Relaxed crystal structures

K2HfO3 (Cmcm), relaxed in r2SCAN0:
{"group": "Cmcm", "cell": {"a": 10.317, "b": 7.057, "c": 5.793}, "sites": [["K", "8g", 0.164, 0.639, 0.25], ["Hf", "4c", 0, 0.0901, 0.25], ["O", "8e", 0.1288, 0, 0], ["O", "4c", 0, 0.357, 0.25]]}

Rb2HfO3 (Cmc21), relaxed in r2SCAN0:
{"group": "Cmc2_1", "cell": {"a": 12.505, "b": 7.384, "c": 5.945}, "sites": [["Rb", "8b", 0.1643, 0.3418, 0.05], ["Hf", "4a", 0, 0.1493, 0.5802], ["O", "8b", 0.1258, 0.2869, 0.5246], ["O", "4a", 0, 0.0822, 0.9049]]}

Rb2HfO3 (Cmc21), relaxed in r2SCAN:
{"group": "Cmc2_1", "cell": {"a": 12.527, "b": 7.408, "c": 5.968}, "sites": [["Rb", "8b", 0.1638, 0.3416, 0.05], ["Hf", "4a", 0, 0.1482, 0.5802], ["O", "8b", 0.1258, 0.2866, 0.5241], ["O", "4a", 0, 0.0836, 0.9054]]}

Rb2HfO3 (Cmce), relaxed in r2SCAN0:
{"group": "Cmce", "cell": {"a": 6.272, "b": 12.288, "c": 13.566}, "sites": [["Rb", "8f", 0, 0.1239, 0.4246], ["Rb", "8f", 0, 0.4441, 0.3693], ["Hf", "8f", 0, 0.7541, 0.3344], ["O", "8f", 0, 0.9043, 0.3675], ["O", "8f", 0, 0.6624, 0.4471], ["O", "8e", 0.25, 0.7204, 0.25]]}

Rb2HfO3 (Pnma), relaxed in r2SCAN0:
{"group": "Pnma", "cell": {"a": 5.942, "b": 12.508, "c": 7.389}, "sites": [["Rb", "8d", 0.2584, 0.4142, 0.5921], ["Hf", "4c", 0.7895, 0.25, 0.3992], ["O", "8d", 0.7341, 0.3758, 0.5368], ["O", "4c", 0.1143, 0.25, 0.3323]]}

Cs2GeO3 (Cmcm), relaxed in r2SCAN0:
{"group": "Cmcm", "cell": {"a": 13.084, "b": 6.898, "c": 5.849}, "sites": [["Cs", "8g", 0.1566, 0.2998, 0.25], ["Ge", "4c", 0, 0.8471, 0.25], ["O", "4a", 0, 0, 0], ["O", "8g", 0.1133, 0.7242, 0.25]]}

K2GeO3 (Cmc21), relaxed in r2SCAN0:
{"group": "Cmc2_1", "cell": {"a": 11.86, "b": 6.794, "c": 5.297}, "sites": [["K", "8b", 0.1625, 0.3372, 0.04], ["Ge", "4a", 0, 0.1495, 0.5757], ["O", "8b", 0.1234, 0.2752, 0.5306], ["O", "4a", 0, 0.0762, 0.9038]]}

K2HfO3 (Pmc21), relaxed in r2SCAN0:
{"group": "Pmc2_1", "cell": {"a": 11.435, "b": 7.064, "c": 5.769}, "sites": [["K", "4c", 0.1465, 0.6619, 0.52], ["K", "4c", 0.3162, 0.8732, 0.0397], ["Hf", "2a", 0, 0.0927, 0.5571], ["Hf", "2b", 0.5, 0.6396, 0.571], ["O", "2a", 0, 0.3574, 0.6166], ["O", "4c", 0.1146, 0.0206, 0.2951], ["O", "4c", 0.362, 0.7714, 0.4857], ["O", "2b", 0.5, 0.6139, 0.9165]]}

K2HfO3 (Cmc21), relaxed in r2SCAN0:
{"group": "Cmc2_1", "cell": {"a": 12.124, "b": 7.145, "c": 5.7}, "sites": [["K", "8b", 0.1668, 0.3436, 0.05], ["Hf", "4a", 0, 0.1541, 0.5833], ["O", "8b", 0.1304, 0.2928, 0.519], ["O", "4a", 0, 0.0966, 0.9251]]}

Rb2HfO3 (P21), relaxed in r2SCAN0:
{"group": "P2_1", "cell": {"a": 7.376, "b": 5.864, "c": 23.913, "beta": 92.72}, "sites": [["Rb", "2a", 0.335, 0.4848, 0.1007], ["Rb", "2a", 0.3647, 0.485, 0.951], ["Rb", "2a", 0.0738, -0.0072, 0.1615], ["Rb", "2a", 0.1486, 0.0045, 0.3414], ["Rb", "2a", 0.8546, 0.498, 0.312], ["Rb", "2a", 0.8067, 0.4989, 0.1467], ["Rb", "2a", 0.6559, -0.0011, 0.4004], ["Rb", "2a", 0.6299, 0.0001, 0.5654], ["Hf", "2a", 0.084, 0.9846, 0.9947], ["Hf", "2a", 0.3234, 0.5355, 0.2541], ["Hf", "2a", 0.6067, 0.0345, 0.2342], ["Hf", "2a", 0.8534, 0.532, 0.4918], ["O", "2a", 0.0526, 0.7323, 0.0531], ["O", "2a", 0.0535, 0.2375, 0.053], ["O", "2a", 0.3285, 0.9839, 0.9714], ["O", "2a", 0.1394, 0.4752, 0.1982], ["O", "2a", 0.2356, 0.4708, 0.3256], ["O", "2a", 0.792, 0.9815, 0.2907], ["O", "2a", 0.6886, 0.9626, 0.1621], ["O", "2a", 0.3789, 0.868, 0.2506], ["O", "2a", 0.5486, 0.3666, 0.2347], ["O", "2a", 0.7445, 0.4581, 0.4207], ["O", "2a", 0.6816, 0.4901, 0.5478], ["O", "2a", 0.9162, 0.8619, 0.4899]]}

Rb2HfO3 (P21/m), relaxed in r2SCAN0:
{"group": "P2_1/m", "cell": {"a": 7.033, "b": 14.115, "c": 8.986, "beta": 108.23}, "sites": [["Rb", "4f", 0.1073, 0.1335, 0.3374], ["Rb", "4f", 0.258, 0.5587, 0.0572], ["Rb", "4f", 0.3415, 0.6095, 0.4961], ["Hf", "2e", 0.4945, 0.25, 0.1182], ["Hf", "4f", 0.2127, 0.1238, 0.7607], ["O", "2e", 0.1144, 0.25, 0.6635], ["O", "2e", 0.4149, 0.25, 0.302], ["O", "2e", 0.7778, 0.25, 0.1729], ["O", "4f", 0.0066, 0.5456, 0.2378], ["O", "4f", 0.3708, 0.0651, 0.6499], ["O", "4f", 0.385, 0.1377, 0.9826]]}
